Relaxed structures from a DFT study of Mo((CH3)3CN)(NH2) adsorbed on Mo/N-terminated β-Mo2N(001)

They can include metastable forms and reference structures, such as a clean host or a free molecule. Learned potentials proposed many of the starting structures, and made any amorphous part.

A slab (C4H11Mo73N38), relaxed in rev-vdW-DF2 with the first 72 atoms held:
126
Lattice="12.0037 0 0 -3.0009 9.0027 0 0 0 27.5" pbc="T T F"
Mo 1.511 1.5 6
Mo 7.512 1.5 6
Mo -1.49 4.501 6
Mo 4.511 4.501 6
Mo 1.51 7.502 6
Mo 7.512 7.502 6
N 0.01 0 6.094
N 6.012 0 6.094
N 3.011 3.001 6.094
N 9.013 3.001 6.094
N 0.01 6.002 6.094
N 6.012 6.002 6.094
Mo 4.511 1.5 6.189
Mo 10.513 1.5 6.189
Mo 1.511 4.501 6.189
Mo 7.512 4.501 6.189
Mo -1.49 7.502 6.189
Mo 4.511 7.502 6.189
Mo 3.011 0 7.997
Mo 9.013 0 7.997
Mo 0.01 3.001 7.997
Mo 6.012 3.001 7.997
Mo 3.011 6.002 7.997
Mo 9.013 6.002 7.997
N 1.511 1.5 8.091
N 7.512 1.5 8.091
N -1.49 4.501 8.091
N 4.511 4.501 8.091
N 1.51 7.502 8.091
N 7.512 7.502 8.091
Mo 0.01 0 8.185
Mo 6.012 0 8.185
Mo 3.011 3.001 8.185
Mo 9.013 3.001 8.185
Mo 0.01 6.002 8.185
Mo 6.012 6.002 8.185
Mo 4.511 1.5 9.993
Mo 10.513 1.5 9.993
Mo 1.511 4.501 9.993
Mo 7.512 4.501 9.993
Mo -1.49 7.502 9.993
Mo 4.511 7.502 9.993
N 3.011 0 10.088
N 9.013 0 10.088
N 0.01 3.001 10.088
N 6.012 3.001 10.088
N 3.011 6.002 10.088
N 9.013 6.002 10.088
Mo 1.511 1.5 10.182
Mo 7.512 1.5 10.182
Mo -1.49 4.501 10.182
Mo 4.511 4.501 10.182
Mo 1.51 7.502 10.182
Mo 7.512 7.502 10.182
Mo 0.01 0 11.99
Mo 6.012 0 11.99
Mo 3.011 3.001 11.99
Mo 9.013 3.001 11.99
Mo 0.01 6.002 11.99
Mo 6.012 6.002 11.99
N 4.511 1.5 12.084
N 10.513 1.5 12.084
N 1.511 4.501 12.084
N 7.512 4.501 12.084
N -1.49 7.502 12.084
N 4.511 7.502 12.084
Mo 3.011 0 12.178
Mo 9.013 0 12.178
Mo 0.01 3.001 12.178
Mo 6.012 3.001 12.178
Mo 3.011 6.002 12.178
Mo 9.013 6.002 12.178
N 0.015 6.001 14.046
N -2.975 8.986 14.043
N 6.003 0.025 14.052
N 3.015 3.009 14.057
N 9.028 2.991 14.053
Mo -1.478 4.468 14.114
N 5.998 6.013 14.053
Mo 7.481 7.509 14.115
Mo 1.523 1.488 14.153
Mo 7.533 1.512 14.166
Mo 4.512 4.53 14.17
Mo 7.516 4.504 14.236
Mo -1.438 7.543 14.249
Mo 1.498 7.51 14.152
Mo 4.465 1.465 14.256
Mo 10.515 1.482 14.252
Mo 1.512 4.502 14.258
Mo 4.514 7.524 14.25
Mo 0.008 0.029 16.039
Mo 3.027 0.014 15.976
Mo 0.009 3 15.978
Mo 5.996 2.995 16.049
Mo 0.039 6.004 16.045
Mo 3.011 6.006 15.993
Mo 3.013 8.951 16.042
Mo 6.013 9 15.985
Mo 2.961 2.993 16.05
Mo 8.901 3.086 16.118
Mo 6.104 5.898 16.115
Mo 9.026 6.008 16.052
N -1.433 4.465 16.235
N 7.491 7.549 16.237
N 7.503 1.441 16.297
N 1.514 1.484 16.341
N 4.439 4.511 16.298
N 1.5 7.508 16.342
Mo 7.541 4.523 17.852
N 8.862 5.852 18.102
N 6.073 3.069 18.23
H -2.253 8.457 18.314
H -0.545 6.732 18.361
H 6.347 2.166 18.635
H 5.174 3.346 18.639
H 8.142 8.229 19.103
H -0.804 5.157 19.198
C -1.006 6.237 19.242
C 9.485 6.51 19.245
C 9.219 8.023 19.189
H -0.522 6.659 20.137
H -2.391 8.532 20.083
C 8.861 5.929 20.528
H 7.774 6.116 20.539
H 9.04 4.842 20.578
H 9.294 6.385 21.431

A slab (C4H11Mo73N38), relaxed in rev-vdW-DF2 with the first 72 atoms held:
126
Lattice="12.0037 0 0 -3.0009 9.0027 0 0 0 27.5" pbc="T T F"
Mo 1.511 1.5 6
Mo 7.512 1.5 6
Mo -1.49 4.501 6
Mo 4.511 4.501 6
Mo 1.51 7.502 6
Mo 7.512 7.502 6
N 0.01 0 6.094
N 6.012 0 6.094
N 3.011 3.001 6.094
N 9.013 3.001 6.094
N 0.01 6.002 6.094
N 6.012 6.002 6.094
Mo 4.511 1.5 6.189
Mo 10.513 1.5 6.189
Mo 1.511 4.501 6.189
Mo 7.512 4.501 6.189
Mo -1.49 7.502 6.189
Mo 4.511 7.502 6.189
Mo 3.011 0 7.997
Mo 9.013 0 7.997
Mo 0.01 3.001 7.997
Mo 6.012 3.001 7.997
Mo 3.011 6.002 7.997
Mo 9.013 6.002 7.997
N 1.511 1.5 8.091
N 7.512 1.5 8.091
N -1.49 4.501 8.091
N 4.511 4.501 8.091
N 1.51 7.502 8.091
N 7.512 7.502 8.091
Mo 0.01 0 8.185
Mo 6.012 0 8.185
Mo 3.011 3.001 8.185
Mo 9.013 3.001 8.185
Mo 0.01 6.002 8.185
Mo 6.012 6.002 8.185
Mo 4.511 1.5 9.993
Mo 10.513 1.5 9.993
Mo 1.511 4.501 9.993
Mo 7.512 4.501 9.993
Mo -1.49 7.502 9.993
Mo 4.511 7.502 9.993
N 3.011 0 10.088
N 9.013 0 10.088
N 0.01 3.001 10.088
N 6.012 3.001 10.088
N 3.011 6.002 10.088
N 9.013 6.002 10.088
Mo 1.511 1.5 10.182
Mo 7.512 1.5 10.182
Mo -1.49 4.501 10.182
Mo 4.511 4.501 10.182
Mo 1.51 7.502 10.182
Mo 7.512 7.502 10.182
Mo 0.01 0 11.99
Mo 6.012 0 11.99
Mo 3.011 3.001 11.99
Mo 9.013 3.001 11.99
Mo 0.01 6.002 11.99
Mo 6.012 6.002 11.99
N 4.511 1.5 12.084
N 10.513 1.5 12.084
N 1.511 4.501 12.084
N 7.512 4.501 12.084
N -1.49 7.502 12.084
N 4.511 7.502 12.084
Mo 3.011 0 12.178
Mo 9.013 0 12.178
Mo 0.01 3.001 12.178
Mo 6.012 3.001 12.178
Mo 3.011 6.002 12.178
Mo 9.013 6.002 12.178
N 3.012 2.997 14.024
N 0.007 6.009 14.018
N 0.001 0.014 14.053
N 9.014 3.002 14.05
Mo -1.494 4.526 14.093
N 6.011 5.998 14.062
Mo 1.51 7.476 14.126
N 3.026 8.995 14.051
Mo 1.521 1.526 14.166
Mo 7.527 1.491 14.16
Mo 10.461 1.45 14.236
Mo 1.523 4.517 14.248
Mo 4.482 4.496 14.168
Mo 4.552 7.526 14.247
Mo 7.502 7.506 14.167
Mo 4.512 1.482 14.254
Mo 7.521 4.505 14.265
Mo -1.498 7.517 14.254
Mo 6.017 0.02 16.044
Mo 6.039 2.992 15.973
Mo 9.008 6.004 15.978
Mo 0.008 8.987 15.978
Mo 6.015 9.001 15.991
Mo 8.999 8.982 16.044
Mo 3.015 3.014 16.134
Mo 8.986 2.969 16.051
Mo 0.108 3.12 16.138
Mo 2.915 5.88 16.094
Mo 0.052 5.991 16.15
Mo 6.041 5.996 16.06
N 10.455 4.497 16.206
N 1.544 7.534 16.248
N 1.508 1.44 16.291
N 4.58 4.484 16.293
N 7.52 1.476 16.355
N 7.5 7.511 16.356
Mo 1.385 4.425 17.937
N 0.16 5.841 18.202
N 2.94 3.046 18.317
H -0.545 8.486 18.331
H 9.653 6.809 18.503
H 2.692 2.139 18.729
H 3.808 3.369 18.757
H 1.066 8.214 19.093
C -0.017 8.068 19.217
C -0.36 6.575 19.349
C -1.884 6.386 19.413
H 9.864 5.318 19.473
H -0.362 8.631 20.1
H 9.693 6.908 20.285
C 0.29 6.012 20.626
H 1.384 6.143 20.587
H 0.06 4.939 20.726
H -0.083 6.523 21.527
